Relaxed point defects in Sr3Zr2S2O5 (Cmc21)

Each is one defect in a periodic cell, named by the atoms that it adds and removes. Nearby atoms may have rearranged, and its site needn't be the most stable one. Unless it was free, the lattice is the bulk crystal's, which may come from another functional.

One O vacancy (O39S16Sr24Zr16, charge +2), loosely relaxed in r2SCAN:
95
Lattice="0 0 -11.7438 0 -11.7277 -5.8719 -11.9181 -2.9319 -5.8719" pbc="T T T"
O -11.916 -13.394 -21.941
O -9.967 -11.463 -20.798
Sr -7.711 -13.235 -19.087
Zr -9.872 -10.254 -19.104
S -7.244 -10.323 -19.056
O -9.995 -11.991 -17.871
O -9.997 -6.092 -17.851
O -2.166 -11.977 -17.354
O -9.754 -9.053 -17.367
Zr -9.878 -13.271 -16.209
Zr -2.065 -10.292 -16.162
Sr -7.668 -10.19 -16.165
Zr -9.884 -7.334 -16.175
S -7.268 -7.257 -16.162
Sr -4.229 -7.279 -16.17
Sr -7.678 -4.338 -16.163
O -11.916 -13.478 -16.146
S -7.278 -13.105 -16.13
S -4.666 -10.198 -16.132
O -10.147 -11.48 -14.991
O -1.946 -8.579 -14.886
O -10.02 -5.632 -14.909
O -2.127 -11.474 -14.412
O -9.807 -8.517 -14.352
O -2.081 -5.61 -14.418
O -9.792 -2.665 -14.398
Zr -9.943 -10.37 -13.425
Sr -0.024 -10.281 -13.317
Sr -7.708 -7.331 -13.26
Sr -7.668 -13.259 -13.195
Sr -4.186 -10.315 -13.204
S -4.673 -7.396 -13.224
Zr -2.078 -7.32 -13.236
Sr -4.185 -4.453 -13.204
Zr -9.872 -4.394 -13.236
S -7.254 -4.442 -13.226
Sr -0.063 -4.435 -13.205
S -4.641 -1.547 -13.238
Zr -2.037 -1.481 -13.225
S -7.399 -10.271 -13.138
O -0.002 -7.121 -13.149
O -11.914 -4.177 -13.097
O -11.858 -9.876 -12.926
O -9.948 -6.198 -12.014
O -1.933 -3.167 -11.955
O -10.045 -11.843 -11.933
O -1.905 -9 -11.941
O -2.18 -11.958 -11.494
O -2.17 -6.111 -11.491
O -9.74 -3.252 -11.445
Sr -0.061 -7.33 -10.519
O -11.843 -7.72 -10.439
Sr -0.015 -1.426 -10.363
Zr -9.873 -13.169 -10.268
S -7.249 -13.147 -10.278
Zr -2.039 -10.258 -10.286
S -4.634 -10.171 -10.26
S -7.373 -7.328 -10.33
Sr -4.222 -7.265 -10.296
O -0.002 -4.651 -10.293
Zr -2.051 -4.409 -10.274
Sr -7.631 -4.329 -10.298
S -4.655 -4.34 -10.258
Sr -4.21 -1.418 -10.297
Sr -7.568 -10.278 -10.194
Zr -9.924 -7.116 -10.151
O -10.137 -5.537 -9.051
O -1.77 -8.584 -8.978
O -1.883 -2.705 -9.023
O -2.116 -11.502 -8.563
O -9.793 -8.542 -8.622
O -2.105 -5.611 -8.534
O -9.786 -2.615 -8.5
Sr -0.012 -4.352 -7.458
Sr -0.066 -10.317 -7.45
S -4.624 -7.417 -7.376
S -7.274 -4.487 -7.371
S -4.661 -1.533 -7.358
Zr -2.057 -1.457 -7.358
Sr -4.174 -10.332 -7.323
Sr -7.678 -7.398 -7.328
Zr -2.012 -7.301 -7.334
Sr -4.194 -4.465 -7.317
Zr -9.881 -4.316 -7.287
O -1.87 -9.013 -6.069
O -1.911 -3.144 -6.069
O -2.214 -6.144 -5.583
O -9.738 -3.157 -5.592
Sr -0.127 -7.417 -4.46
Sr -0.105 -1.375 -4.544
Zr -2.009 -4.433 -4.431
S -4.618 -4.32 -4.385
Sr -4.198 -1.407 -4.421
O -1.769 -2.756 -3.127
O 0.001 -1.188 -1.3

One O vacancy (O39S16Sr24Zr16, charge +1, atomic moments summing to 0.3 μB), loosely relaxed in r2SCAN:
95
Lattice="0 0 -11.7438 0 -11.7277 -5.8719 -11.9181 -2.9319 -5.8719" pbc="T T T"
O -11.916 -13.425 -21.938
O -9.997 -11.475 -20.789
Sr -7.714 -13.249 -19.087
Zr -9.878 -10.251 -19.099
S -7.256 -10.331 -19.093
O -10.003 -11.979 -17.857
O -9.996 -6.105 -17.859
O -9.749 -9.058 -17.353
O -2.158 -11.984 -17.347
Zr -9.874 -13.239 -16.187
Zr -2.052 -10.281 -16.163
Sr -7.686 -10.193 -16.162
Zr -9.875 -7.337 -16.165
Sr -4.221 -7.271 -16.157
S -7.268 -13.108 -16.145
S -4.655 -10.193 -16.148
S -7.263 -7.257 -16.141
Sr -7.7 -4.348 -16.148
O -10.098 -11.48 -14.932
O -1.915 -8.566 -14.897
O -10.032 -5.624 -14.912
O -2.142 -11.466 -14.407
O -9.81 -8.523 -14.383
O -2.103 -5.601 -14.41
O -9.78 -2.663 -14.4
Zr -9.909 -10.313 -13.327
Sr -0.015 -10.276 -13.325
Sr -11.916 -7.32 -13.297
Sr -7.698 -13.25 -13.208
S -7.321 -10.307 -13.194
Sr -4.205 -10.316 -13.211
Sr -7.737 -7.364 -13.221
S -4.663 -7.4 -13.22
Zr -2.065 -7.32 -13.232
S -7.255 -4.459 -13.221
Sr -4.188 -4.455 -13.205
Zr -9.869 -4.39 -13.231
Sr -0.042 -4.426 -13.243
S -4.647 -1.54 -13.229
Zr -2.04 -1.469 -13.226
O -0.004 -7.099 -13.122
O -11.916 -4.156 -13.107
O -11.89 -9.932 -12.997
O -10.039 -11.908 -11.95
O -1.893 -9.015 -11.956
O -9.974 -6.142 -11.997
O -1.934 -3.171 -11.966
O -2.17 -11.975 -11.479
O -2.173 -6.119 -11.48
O -9.753 -3.221 -11.453
Sr -0.035 -7.32 -10.471
O -11.883 -7.666 -10.372
Sr -0.011 -1.436 -10.378
Zr -9.874 -13.187 -10.277
S -7.257 -13.127 -10.278
Zr -2.044 -10.263 -10.292
Sr -7.667 -10.227 -10.266
S -4.644 -10.178 -10.27
S -7.308 -7.281 -10.285
Sr -4.226 -7.268 -10.29
O 0.001 -4.644 -10.291
Zr -2.045 -4.41 -10.277
Sr -7.673 -4.329 -10.29
S -4.652 -4.325 -10.258
Sr -4.198 -1.411 -10.29
O 0.001 -10.534 -10.248
Zr -9.9 -7.222 -10.213
O -10.08 -5.585 -9.065
O -1.815 -8.575 -9
O -1.89 -2.695 -9.033
O -2.126 -11.485 -8.551
O -9.793 -8.531 -8.573
O -2.113 -5.604 -8.532
O -9.782 -2.642 -8.515
Sr -0.034 -10.295 -7.46
S -4.637 -7.414 -7.361
S -7.263 -4.474 -7.353
S -4.658 -1.54 -7.353
Zr -2.049 -1.455 -7.357
Sr -4.184 -10.325 -7.337
Sr -7.706 -7.386 -7.316
Zr -2.028 -7.31 -7.341
Sr -4.185 -4.464 -7.314
Zr -9.874 -4.354 -7.318
O -11.915 -4.14 -7.204
O -1.876 -9.023 -6.083
O -1.918 -3.156 -6.085
O -2.205 -6.138 -5.588
O -9.75 -3.178 -5.6
Sr -0.06 -7.369 -4.5
Sr -0.057 -1.403 -4.54
Zr -2.028 -4.423 -4.425
S -4.637 -4.314 -4.387
Sr -4.203 -1.404 -4.416
O -1.811 -2.73 -3.143

One S vacancy (O40S15Sr24Zr16, charge +2), loosely relaxed in r2SCAN:
95
Lattice="0 0 -11.7438 0 -11.7277 -5.8719 -11.9181 -2.9319 -5.8719" pbc="T T T"
O -9.858 -11.472 -20.762
Sr -7.805 -13.335 -19.077
Zr -10.028 -10.231 -19.092
O -9.79 -11.946 -17.918
O -9.958 -6.117 -17.868
O -9.481 -9.044 -17.485
O -2.155 -11.931 -17.376
O -11.906 -13.331 -16.214
Zr -9.856 -13.189 -16.18
S -7.243 -13.087 -16.165
S -4.695 -10.18 -16.199
O -11.897 -7.664 -16.194
Zr -9.862 -7.344 -16.189
Sr -7.696 -4.325 -16.154
Zr -2.05 -10.255 -16.121
Sr -4.23 -7.262 -16.134
S -7.243 -7.236 -16.135
O 0.001 -10.434 -16.011
Sr -7.755 -10.187 -16.024
O -9.997 -11.491 -14.931
O -1.936 -8.532 -14.899
O -10.068 -5.688 -14.901
O -9.734 -8.599 -14.493
O -2.151 -11.489 -14.418
O -2.209 -5.584 -14.367
O -9.793 -2.712 -14.427
Sr -11.907 -13.2 -13.337
Sr -0.037 -10.35 -13.274
Sr -0.087 -4.31 -13.317
Sr -7.72 -13.247 -13.201
Zr -9.899 -10.258 -13.233
S -7.274 -10.338 -13.165
Sr -4.232 -10.33 -13.197
Sr -7.734 -7.386 -13.206
S -4.692 -7.401 -13.2
Zr -2.137 -7.298 -13.217
S -7.283 -4.479 -13.223
Zr -9.896 -4.418 -13.224
Sr -4.251 -4.414 -13.219
Zr -2.045 -1.456 -13.225
S -4.688 -1.434 -13.23
O -0.027 -7.024 -13.107
O -10.044 -11.951 -11.96
O -1.935 -9.025 -11.983
O -1.942 -3.156 -11.961
O -10.052 -6.12 -11.949
O -2.169 -11.984 -11.487
O -9.807 -9.045 -11.517
O -9.737 -3.166 -11.515
O -2.189 -6.156 -11.444
Sr -0.007 -1.407 -10.369
Zr -9.87 -13.203 -10.279
Zr -2.068 -10.27 -10.328
Sr -7.834 -10.169 -10.295
Zr -9.886 -7.348 -10.284
Sr -4.263 -7.276 -10.26
Sr -0.123 -7.335 -10.289
S -7.267 -7.239 -10.282
Zr -2.056 -4.418 -10.302
Sr -7.702 -4.334 -10.285
S -4.652 -4.307 -10.276
Sr -4.214 -1.389 -10.296
S -7.263 -13.081 -10.238
S -4.698 -10.2 -10.196
O -11.9 -7.692 -10.065
O -1.959 -8.602 -8.995
O -10.048 -5.684 -8.992
O -1.812 -2.742 -9.01
O -2.027 -11.491 -8.58
O -9.475 -8.692 -8.597
O -9.806 -2.686 -8.588
O -2.156 -5.617 -8.546
Sr -0.003 -4.402 -7.51
Zr -9.886 -4.377 -7.352
S -7.272 -4.446 -7.354
S -4.647 -1.562 -7.355
Sr -3.885 -10.285 -7.324
S -4.715 -7.463 -7.321
Sr -7.79 -7.301 -7.315
Zr -2.078 -7.3 -7.341
O -0.023 -7.1 -7.343
Sr -4.241 -4.48 -7.341
Zr -2.051 -1.492 -7.348
O -11.917 -4.189 -7.194
O -0.005 -1.206 -7.235
O -1.892 -9.029 -6.093
O -1.829 -3.174 -6.064
O -2.138 -6.138 -5.589
O -9.758 -3.167 -5.612
Sr -0.034 -7.37 -4.581
Sr -0.021 -1.419 -4.513
Zr -2.027 -4.422 -4.399
S -4.637 -4.307 -4.415
Sr -4.242 -1.398 -4.414
O -1.844 -2.72 -3.128

One S vacancy (O40S15Sr24Zr16, charge +1, atomic moments summing to 0.2 μB), loosely relaxed in r2SCAN:
95
Lattice="0 0 -11.7438 0 -11.7277 -5.8719 -11.9181 -2.9319 -5.8719" pbc="T T T"
O -9.937 -11.471 -20.786
Sr -7.78 -13.218 -19.085
Zr -9.932 -10.246 -19.092
O -9.912 -11.981 -17.889
O -9.989 -6.118 -17.86
O -2.168 -11.966 -17.354
O -9.644 -9.057 -17.391
Zr -9.867 -13.201 -16.168
S -7.253 -13.108 -16.16
S -4.681 -10.184 -16.171
Zr -9.87 -7.339 -16.172
Sr -7.703 -4.335 -16.156
O -11.916 -13.392 -16.146
O -0.003 -10.478 -16.056
Zr -2.05 -10.266 -16.142
Sr -7.742 -10.204 -16.121
O -11.911 -7.628 -16.126
S -7.255 -7.252 -16.142
Sr -4.209 -7.264 -16.141
O -10.004 -11.485 -14.928
O -1.912 -8.542 -14.91
O -10.054 -5.648 -14.903
O -2.154 -11.474 -14.41
O -9.757 -8.556 -14.439
O -2.176 -5.595 -14.385
O -9.784 -2.672 -14.41
Sr -11.915 -13.203 -13.336
Sr -0.018 -10.307 -13.304
Sr -0.032 -4.366 -13.339
Sr -7.726 -13.248 -13.208
Zr -9.878 -10.253 -13.23
S -7.27 -10.337 -13.184
Sr -4.216 -10.323 -13.197
Sr -7.726 -7.387 -13.206
S -4.67 -7.397 -13.205
Zr -2.082 -7.309 -13.222
S -7.274 -4.453 -13.224
Zr -9.883 -4.39 -13.226
Sr -4.219 -4.429 -13.219
S -4.674 -1.479 -13.226
Zr -2.041 -1.458 -13.226
O 0.001 -7.063 -13.108
O -10.039 -11.963 -11.974
O -1.93 -9.043 -11.989
O -10.041 -6.108 -11.967
O -1.919 -3.172 -11.972
O -2.176 -11.991 -11.475
O -9.785 -9.058 -11.488
O -2.165 -6.15 -11.452
O -9.751 -3.192 -11.48
Sr -0.004 -1.426 -10.384
Zr -9.873 -13.205 -10.292
S -7.263 -13.099 -10.26
Zr -2.057 -10.271 -10.312
Zr -9.885 -7.341 -10.292
Sr -4.223 -7.274 -10.264
Sr -0.046 -7.314 -10.343
S -7.269 -7.247 -10.271
Zr -2.05 -4.415 -10.3
Sr -7.708 -4.336 -10.285
S -4.655 -4.312 -10.279
Sr -4.21 -1.396 -10.292
Sr -7.79 -10.183 -10.231
S -4.684 -10.196 -10.223
O -11.912 -7.651 -10.135
O -1.934 -8.573 -9.027
O -10.064 -5.653 -9.017
O -1.848 -2.719 -9.021
O -2.084 -11.475 -8.552
O -9.639 -8.596 -8.56
O -9.788 -2.676 -8.553
O -2.163 -5.606 -8.538
Sr 0 -4.4 -7.496
Zr -2.06 -7.308 -7.352
S -7.27 -4.475 -7.352
Zr -9.881 -4.387 -7.353
S -4.653 -1.559 -7.351
Zr -2.046 -1.471 -7.353
Sr -4.008 -10.301 -7.323
Sr -7.755 -7.392 -7.32
S -4.69 -7.442 -7.33
O -0.011 -7.095 -7.308
Sr -4.224 -4.477 -7.342
O -0.004 -1.191 -7.244
O -1.916 -9.045 -6.111
O -1.85 -3.17 -6.08
O -2.145 -6.14 -5.593
O -9.751 -3.186 -5.601
Sr -0.009 -7.344 -4.558
Sr -0.012 -1.438 -4.534
Zr -2.034 -4.417 -4.413
S -4.645 -4.312 -4.413
Sr -4.223 -1.402 -4.408
O -1.858 -2.712 -3.142
O 0.001 -1.226 -1.332

One Sr vacancy (O40S16Sr23Zr16, charge -2), loosely relaxed in r2SCAN:
95
Lattice="0 0 -11.7438 0 -11.7277 -5.8719 -11.9181 -2.9319 -5.8719" pbc="T T T"
O -11.917 -13.43 -21.928
O -9.751 -11.583 -20.699
Sr -11.917 -13.245 -19.181
Sr -7.792 -13.197 -19.123
Zr -9.897 -10.259 -19.13
S -7.253 -10.286 -19.06
O -10.008 -11.985 -17.85
O -10.002 -6.12 -17.862
O -9.761 -9.063 -17.351
O -2.115 -12.001 -17.334
S -7.253 -13.14 -16.172
S -4.679 -10.221 -16.172
Zr -2.025 -10.223 -16.172
Zr -9.865 -7.359 -16.159
Zr -9.868 -13.195 -16.149
Sr -7.753 -10.213 -16.126
O -11.917 -7.594 -16.082
S -7.261 -7.257 -16.128
Sr -4.195 -7.291 -16.125
Sr -7.744 -4.334 -16.135
O -11.916 -13.383 -16.006
O -9.917 -11.466 -14.936
O -10.043 -5.642 -14.904
O -2.175 -8.648 -14.827
O -2.122 -11.499 -14.432
O -9.748 -8.543 -14.429
O -2.131 -5.578 -14.386
O -9.789 -2.707 -14.435
O -11.914 -10.048 -13.378
Sr -11.915 -7.336 -13.368
Sr -11.917 -13.242 -13.323
Sr -4.134 -10.266 -13.253
Zr -2.023 -7.328 -13.253
Sr 0 -4.466 -13.294
Sr -7.729 -13.22 -13.218
Zr -9.897 -10.255 -13.177
S -7.234 -10.32 -13.212
Sr -7.762 -7.398 -13.168
S -4.673 -7.359 -13.175
Zr -9.869 -4.397 -13.215
S -7.264 -4.449 -13.201
Sr -4.185 -4.43 -13.206
S -4.684 -1.504 -13.191
Zr -2.063 -1.459 -13.233
O -0.001 -7.131 -13.052
O -11.916 -4.17 -13.117
O -9.901 -12.03 -12.052
O -1.903 -9.055 -11.978
O -9.991 -6.113 -11.986
O -1.921 -3.189 -11.992
O -9.675 -8.965 -11.562
O -2.108 -11.994 -11.461
O -2.156 -6.133 -11.474
O -9.806 -3.196 -11.463
Sr -11.916 -4.471 -10.37
Sr 0.001 -1.435 -10.377
Zr -9.891 -13.154 -10.301
S -7.24 -13.154 -10.301
Zr -2.046 -10.264 -10.278
Sr -7.716 -10.233 -10.266
S -4.657 -10.211 -10.306
Zr -9.895 -7.378 -10.28
S -7.244 -7.281 -10.251
Sr 0.001 -7.327 -10.332
Sr -7.75 -4.37 -10.258
Zr -2.052 -4.426 -10.288
S -4.659 -4.318 -10.257
Sr -4.174 -1.399 -10.27
Sr -4.166 -7.279 -10.243
O -11.917 -7.2 -10.105
O -1.997 -8.535 -9.063
O -9.841 -5.573 -9.063
O -1.867 -2.713 -9.03
O -2.168 -5.614 -8.557
O -2.146 -11.445 -8.513
O -9.789 -8.506 -8.514
O -9.768 -2.65 -8.512
Zr -9.851 -4.392 -7.358
Sr -4.183 -10.281 -7.349
Sr -7.731 -7.355 -7.331
S -4.67 -7.385 -7.325
Zr -2.012 -7.325 -7.301
Sr -4.147 -4.468 -7.296
S -7.236 -4.434 -7.311
O -11.917 -4.211 -7.338
S -4.646 -1.522 -7.341
Zr -2.045 -1.462 -7.346
O -2.006 -9.099 -6.177
O -1.93 -3.182 -6.114
O -2.232 -6.032 -5.689
O -9.805 -3.205 -5.59
Zr -2.018 -4.447 -4.406
S -4.666 -4.344 -4.382
Sr -4.168 -1.437 -4.393
O -2.074 -2.64 -3.192

One Zr vacancy (O40S16Sr24Zr15, charge -4), loosely relaxed in r2SCAN:
95
Lattice="0 0 -11.7438 0 -11.7277 -5.8719 -11.9181 -2.9319 -5.8719" pbc="T T T"
O -10.032 -11.607 -20.998
Sr -11.678 -12.753 -19.307
Sr -7.915 -13.024 -19.084
S -7.097 -10.28 -19.067
Sr -11.679 -7.748 -18.849
O -9.95 -6.144 -17.893
O -9.97 -12.126 -17.702
O -2.176 -12.042 -17.343
O -9.978 -8.888 -17.191
Sr -11.699 -10.472 -16.497
O -0.018 -10.528 -16.351
Sr -7.932 -10.275 -16.308
Zr -2.033 -10.278 -16.174
Sr -4.143 -7.327 -16.167
Sr -11.895 -4.422 -16.224
Sr -7.72 -4.393 -16.15
Zr -9.859 -13.266 -16.115
S -7.244 -13.196 -16.145
S -4.663 -10.247 -16.114
S -7.238 -7.333 -16.125
Zr -9.848 -7.307 -16.041
O -1.972 -8.558 -14.961
O -9.819 -5.447 -14.991
O -9.915 -11.438 -14.948
O -2 -5.592 -14.452
O -2.013 -11.446 -14.399
O -9.934 -2.628 -14.378
O -9.831 -8.451 -14.306
Sr -7.726 -13.215 -13.213
Zr -9.865 -10.269 -13.197
S -7.265 -10.273 -13.2
Sr -4.174 -10.266 -13.204
O -11.913 -10.199 -13.172
Sr -11.904 -7.341 -13.158
Sr -7.707 -7.332 -13.183
S -4.677 -7.333 -13.204
Zr -2.046 -7.326 -13.209
O -0.105 -7.313 -13.199
Zr -9.861 -4.373 -13.219
Sr -4.146 -4.402 -13.207
S -7.237 -4.319 -13.215
S -4.686 -1.519 -13.211
Zr -2.058 -1.497 -13.205
O -9.863 -12.081 -12.123
O -9.749 -6.154 -12.137
O -1.993 -9.063 -11.979
O -1.987 -3.216 -12.013
O -2.099 -12.027 -11.45
O -9.871 -9.067 -11.468
O -2.002 -6.094 -11.464
O -9.859 -3.294 -11.396
Zr -9.873 -13.22 -10.358
S -7.259 -13.172 -10.273
Zr -2.057 -10.279 -10.262
S -4.675 -10.239 -10.294
Zr -9.847 -7.245 -10.304
Sr -7.718 -4.396 -10.287
S -4.659 -4.402 -10.288
Sr -4.2 -1.46 -10.28
S -7.23 -7.322 -10.248
Sr -4.142 -7.328 -10.243
Zr -2.023 -4.386 -10.232
O -0.019 -10.44 -10.062
Sr -7.959 -10.239 -10.077
O -0.01 -4.208 -10.088
Sr -11.733 -10.014 -9.943
O -9.892 -5.485 -9.168
O -2.015 -8.525 -9.083
O -2.13 -2.603 -9.099
O -9.964 -8.379 -8.71
O -2.156 -11.476 -8.525
O -2.101 -5.559 -8.503
O -9.776 -2.643 -8.418
Sr -0.009 -10.298 -7.385
Zr -2.035 -1.44 -7.352
Sr -4.2 -10.291 -7.335
Sr -7.928 -7.539 -7.309
S -4.656 -7.337 -7.333
Zr -2.013 -7.336 -7.333
S -7.238 -4.499 -7.348
Zr -9.856 -4.425 -7.34
Sr -4.185 -4.398 -7.336
S -4.685 -1.444 -7.342
O -0.008 -1.651 -7.246
O -2.068 -9.096 -6.171
O -2.17 -3.208 -6.172
O -2.067 -6.129 -5.591
O -9.768 -3.326 -5.582
O -0.014 -4.26 -4.641
S -4.672 -4.401 -4.384
Zr -2.045 -4.373 -4.426
Sr -4.184 -1.451 -4.399
Sr -0.033 -1.446 -4.422
O -2.069 -2.633 -3.241
O -0.012 -1.275 -1.456

One Zr vacancy (O40S16Sr24Zr15, charge -3, atomic moments summing to 0.6 μB), relaxed in r2SCAN:
95
Lattice="0 0 -11.7438 0 -11.7277 -5.8719 -11.9181 -2.9319 -5.8719" pbc="T T T"
O -9.965 -11.599 -20.976
Sr -11.66 -12.765 -19.284
Sr -7.906 -13.103 -19.083
S -7.214 -10.266 -19.071
Sr -11.689 -7.749 -18.861
O -9.95 -6.135 -17.896
O -9.903 -12.108 -17.719
O -2.174 -12.025 -17.358
O -9.936 -8.904 -17.207
Sr -11.7 -10.454 -16.503
O -0.009 -10.494 -16.311
Sr -7.938 -10.269 -16.215
Zr -2.023 -10.278 -16.163
S -4.683 -10.244 -16.151
Sr -4.163 -7.328 -16.159
Sr -11.893 -4.419 -16.203
Zr -9.845 -13.257 -16.125
S -7.239 -13.188 -16.142
Zr -9.849 -7.309 -16.058
S -7.243 -7.328 -16.136
Sr -7.723 -4.39 -16.145
O -1.989 -8.561 -14.965
O -9.824 -5.455 -14.983
O -9.908 -11.438 -14.941
O -2.038 -11.449 -14.407
O -2.004 -5.598 -14.446
O -9.916 -2.629 -14.382
O -9.831 -8.456 -14.318
Sr -11.909 -13.207 -13.263
Sr -7.72 -13.208 -13.207
Zr -9.875 -10.256 -13.202
S -7.262 -10.268 -13.208
Sr -4.194 -10.274 -13.205
Sr -11.917 -7.324 -13.165
Sr -7.716 -7.323 -13.183
S -4.684 -7.334 -13.202
Zr -2.059 -7.335 -13.213
O -0.109 -7.333 -13.198
Zr -9.867 -4.375 -13.219
Sr -4.163 -4.399 -13.205
S -7.24 -4.339 -13.209
S -4.699 -1.479 -13.217
Zr -2.045 -1.505 -13.208
O -9.858 -12.051 -12.101
O -9.765 -6.149 -12.129
O -2.019 -9.077 -11.987
O -1.997 -3.216 -12.017
O -9.872 -9.074 -11.467
O -2.007 -6.104 -11.467
O -2.11 -12.026 -11.45
O -9.856 -3.278 -11.402
Zr -9.858 -13.212 -10.351
S -7.248 -13.176 -10.272
Zr -2.047 -10.279 -10.28
S -4.691 -10.244 -10.251
Zr -9.849 -7.25 -10.3
Sr -7.716 -4.391 -10.275
S -4.661 -4.398 -10.285
Sr -4.198 -1.461 -10.282
Sr -7.936 -10.249 -10.187
S -7.233 -7.325 -10.248
Sr -4.149 -7.331 -10.24
Zr -2.036 -4.398 -10.239
O -0.01 -10.404 -10.11
O -0.014 -4.246 -10.092
Sr -11.703 -10.033 -9.916
O -2.04 -8.545 -9.068
O -9.883 -5.498 -9.15
O -2.122 -2.614 -9.099
O -9.943 -8.386 -8.698
O -2.122 -11.474 -8.533
O -2.136 -5.573 -8.506
O -9.776 -2.632 -8.42
Zr -2.05 -1.447 -7.354
Sr -4.03 -10.304 -7.324
Sr -7.956 -7.434 -7.315
S -4.683 -7.393 -7.329
Zr -2.015 -7.333 -7.332
O -0.004 -7.266 -7.321
S -7.241 -4.485 -7.345
Zr -9.861 -4.406 -7.337
Sr -4.193 -4.423 -7.324
O -0.014 -1.625 -7.26
S -4.688 -1.456 -7.346
O -2.059 -9.103 -6.174
O -2.166 -3.207 -6.167
O -2.102 -6.132 -5.6
O -9.767 -3.311 -5.582
O -0.015 -4.283 -4.632
S -4.674 -4.404 -4.38
Zr -2.051 -4.383 -4.422
Sr -4.184 -1.463 -4.403
Sr -0.031 -1.45 -4.429
O -2.074 -2.641 -3.233
O -0.01 -1.269 -1.455

One interstitial O atom (O41S16Sr24Zr16, charge -2), loosely relaxed in r2SCAN:
97
Lattice="0 0 -11.7438 0 -11.7277 -5.8719 -11.9181 -2.9319 -5.8719" pbc="T T T"
Zr -10.194 -13.182 -22.014
O -10.027 -11.462 -20.776
Sr -7.724 -13.221 -19.113
Zr -9.885 -10.262 -19.076
S -7.285 -10.269 -19.125
O -9.93 -11.987 -17.874
O -9.98 -6.097 -17.865
O -1.926 -11.962 -17.392
O -9.79 -9.054 -17.33
Zr -1.737 -10.254 -16.15
Sr -7.663 -10.211 -16.166
S -4.638 -10.237 -16.156
Sr -4.113 -7.386 -16.202
S -7.246 -7.252 -16.173
Zr -9.848 -13.179 -16.144
S -7.256 -13.152 -16.134
Zr -9.843 -7.345 -16.136
Sr -7.816 -4.294 -16.087
O -0.007 -11.129 -15.347
O -9.97 -11.454 -14.953
O -1.914 -8.533 -14.909
O -9.916 -5.593 -14.938
O -2.319 -11.496 -14.374
O -9.819 -8.494 -14.406
O -2.039 -5.592 -14.43
O -9.619 -2.691 -14.361
Sr -4.206 -10.281 -13.26
S -7.233 -10.209 -13.262
Sr -0.009 -4.391 -13.262
Zr -9.861 -10.277 -13.197
Sr -7.743 -7.322 -13.228
S -4.647 -7.328 -13.243
Zr -2.047 -7.332 -13.21
Zr -9.855 -4.358 -13.226
S -7.21 -4.446 -13.161
Sr -4.162 -4.388 -13.22
S -4.654 -1.453 -13.153
Sr -7.724 -13.168 -13.149
Sr -0.009 -10.393 -13.059
O -0.008 -7.128 -13.069
O -9.612 -11.923 -12.04
O -2.007 -9.053 -12.006
O -9.868 -6.149 -12.028
O -1.957 -3.167 -11.999
O -2.085 -11.993 -11.459
O -9.914 -9.031 -11.484
O -2.143 -6.116 -11.463
O -9.841 -3.197 -11.453
Sr -0.004 -1.633 -10.384
S -7.295 -13.174 -10.254
O -0.011 -10.367 -10.285
Sr -7.842 -10.331 -10.335
Zr -2.092 -10.257 -10.278
S -4.686 -10.224 -10.284
S -7.253 -7.351 -10.291
Zr -9.854 -7.287 -10.3
Sr -4.2 -7.294 -10.284
Sr -0.01 -7.263 -10.283
Sr -7.727 -4.378 -10.26
Zr -2.079 -4.407 -10.261
S -4.678 -4.325 -10.284
O -0.005 -4.514 -10.225
Sr -4.102 -1.356 -10.212
O -1.991 -8.512 -9.1
O -9.808 -5.571 -9.096
O -2 -2.66 -9.07
O -9.894 -8.523 -8.555
O -2.086 -11.423 -8.534
O -2.119 -5.568 -8.542
O -9.855 -2.635 -8.536
Sr -0.013 -10.157 -7.505
Sr -7.773 -7.322 -7.36
S -4.723 -7.281 -7.393
O -0.014 -7.237 -7.412
Zr -9.882 -4.364 -7.355
Sr -0.008 -4.418 -7.368
Zr -2.078 -1.43 -7.352
Sr -4.219 -10.228 -7.302
Zr -2.078 -7.35 -7.324
S -7.284 -4.393 -7.295
Sr -4.191 -4.396 -7.337
S -4.706 -1.514 -7.294
O -0.005 -1.413 -7.202
O -2.309 -9.011 -6.195
O -2.064 -3.225 -6.163
O -2.043 -6.104 -5.612
O -10.001 -3.159 -5.648
O -0.007 -9.387 -5.216
S -4.692 -4.421 -4.398
Zr -2.095 -4.352 -4.424
O -0.013 -4.314 -4.351
Sr -4.267 -1.454 -4.381
Sr -0.008 -1.453 -4.417
Sr -0.012 -7.145 -4.334
O -2.131 -2.634 -3.229
O -0.01 -1.507 -1.666
Zr -2.056 -1.435 -1.487
